Relaxed surfaces of IrLi3 (Fm-3m)

Miller indices refer to the conventional cell with roughly a = 6.0 Å. A slab's termination, or an adsorbate's site, needn't be the most stable one. Unless it was free, the lattice is the bulk crystal's, which may come from another functional.

A (311) slab (14 Ir and 42 Li atoms), relaxed in r2SCAN with the first 22 atoms held:
56
Lattice="4.1894 0 0 0 13.8948 0 0 0 26.8247" pbc="T T F"
Li 0 5.053 11.179
Li 2.095 12 11.179
Li 0 2.526 11.626
Li 2.095 9.474 11.626
Li 0 0 12.073
Li 2.095 6.947 12.073
Ir 2.095 4.421 12.519
Ir 0 11.368 12.519
Li 2.095 1.895 12.966
Li 0 8.842 12.966
Li 0 6.316 13.412
Li 2.095 13.263 13.412
Li 0 3.789 13.859
Li 2.095 10.737 13.859
Ir 0 1.263 14.306
Ir 2.095 8.211 14.306
Li 2.095 5.684 14.752
Li 0 12.632 14.752
Li 2.095 3.158 15.199
Li 0 10.105 15.199
Li 2.095 0.632 15.645
Li 0 7.579 15.645
Li 0 6.523 6.188
Li 0 11.322 7.472
Li 2.095 5.483 7.587
Li 2.095 1.798 7.779
Li 0 8.816 8.102
Li 2.095 13.076 8.369
Li 0 3.738 8.451
Ir 0 6.263 8.679
Ir 2.095 10.639 8.877
Li 2.095 8.039 9.207
Ir 0 1.174 9.449
Li 0 12.506 9.858
Li 2.095 5.78 10.069
Li 2.095 3.196 10.252
Li 0 10.12 10.269
Ir 2.095 0.72 10.362
Ir 0 7.637 10.724
Ir 0 4.994 16.1
Ir 2.095 11.911 16.462
Li 0 2.512 16.556
Li 2.095 9.435 16.572
Li 2.095 6.852 16.756
Li 0 0.126 16.967
Ir 0 11.458 17.375
Li 2.095 4.592 17.617
Ir 2.095 1.993 17.948
Ir 0 6.369 18.145
Li 0 8.893 18.374
Li 2.095 13.45 18.456
Li 0 3.816 18.722
Li 2.095 10.833 19.046
Li 2.095 7.149 19.238
Li 0 1.31 19.352
Li 0 6.108 20.637

A (311) slab (7 Ir and 21 Li atoms), relaxed in r2SCAN with the first 10 atoms held:
28
Lattice="4.1894 0 0 -2.0947 6.9474 0 0 0 26.3781" pbc="T T F"
Li 0 6.316 11.179
Ir 0 3.789 11.626
Li 0 1.263 12.073
Li 2.095 5.684 12.519
Li 2.095 3.158 12.966
Ir 2.095 0.632 13.412
Li 0 5.053 13.859
Li 0 2.526 14.306
Li 0 0 14.752
Ir 2.095 4.421 15.199
Li 0.001 3.155 6.859
Li 2.095 5.806 7.372
Li 2.094 0.924 8.333
Ir 2.096 3.547 8.298
Li 0 5.053 9.029
Li 0.001 2.474 9.349
Ir 2.095 6.876 9.685
Li 2.095 4.502 10.462
Li 2.095 1.942 10.718
Li 2.095 1.818 15.691
Li 0.001 6.191 16.13
Li 0 3.647 16.221
Ir 0 1.401 17.175
Li 2.097 5.824 17.631
Li 2.096 3.249 17.734
Ir 0.003 4.684 18.244
Li 2.096 0.427 18.448
Li 0.001 2.532 19.427

A (331) slab (16 Ir and 48 Li atoms), relaxed in r2SCAN with the first 22 atoms held:
64
Lattice="8.3789 0 0 2.0947 9.1307 0 0 0 25.1939" pbc="T T F"
Li 2.095 5.286 10.898
Li 6.284 5.286 10.898
Li 4.189 3.844 11.238
Li 8.379 3.844 11.238
Li 2.095 2.403 11.578
Li 6.284 2.403 11.578
Ir 4.189 0.961 11.917
Ir 8.379 0.961 11.917
Li 4.189 8.65 12.257
Li 8.379 8.65 12.257
Li 2.095 7.208 12.597
Li 6.284 7.208 12.597
Li 4.189 5.767 12.937
Li 8.379 5.767 12.937
Ir 2.095 4.325 13.277
Ir 6.284 4.325 13.277
Li 4.189 2.883 13.616
Li 8.379 2.883 13.616
Li 2.095 1.442 13.956
Li 6.284 1.442 13.956
Li 0 0 14.296
Li 4.189 0 14.296
Li 2.915 3.66 6.493
Li 8.538 2.737 7.097
Li 6.397 4.902 7.134
Li 5.22 1.815 7.226
Ir 2.612 1.462 7.669
Li 8.185 7.195 7.826
Li 5.035 7.792 7.938
Li 2.597 8.994 7.912
Li 2.251 6.108 8.439
Li 4.261 4.677 8.799
Ir 2.002 3.425 8.897
Ir 8.352 4.66 8.866
Ir 6.331 3.366 9.111
Li 4.134 1.928 9.589
Li 8.449 1.945 9.566
Li 6.387 0.654 9.728
Li 2.131 0.503 9.949
Ir 4.125 6.836 10.164
Li 6.252 8.282 10.157
Li 8.516 6.775 10.256
Ir 2.175 8.227 10.358
Ir 6.204 6.19 14.835
Li 8.242 7.642 14.938
Li 2.127 6.135 15.037
Ir 4.254 7.581 15.03
Li 4.153 4.783 15.245
Li 8.276 4.632 15.466
Li 6.214 3.341 15.628
Li 2.15 3.359 15.605
Ir 8.332 1.92 16.083
Ir 6.311 0.626 16.328
Ir 4.282 1.861 16.297
Li 2.023 0.609 16.395
Li 6.127 8.309 16.755
Li 5.782 5.423 17.281
Li 3.344 6.624 17.256
Li 8.573 7.222 17.368
Ir 3.672 3.824 17.525
Li 1.065 3.472 17.968
Li 8.266 0.385 18.06
Li 6.126 2.549 18.097
Li 3.37 1.626 18.701
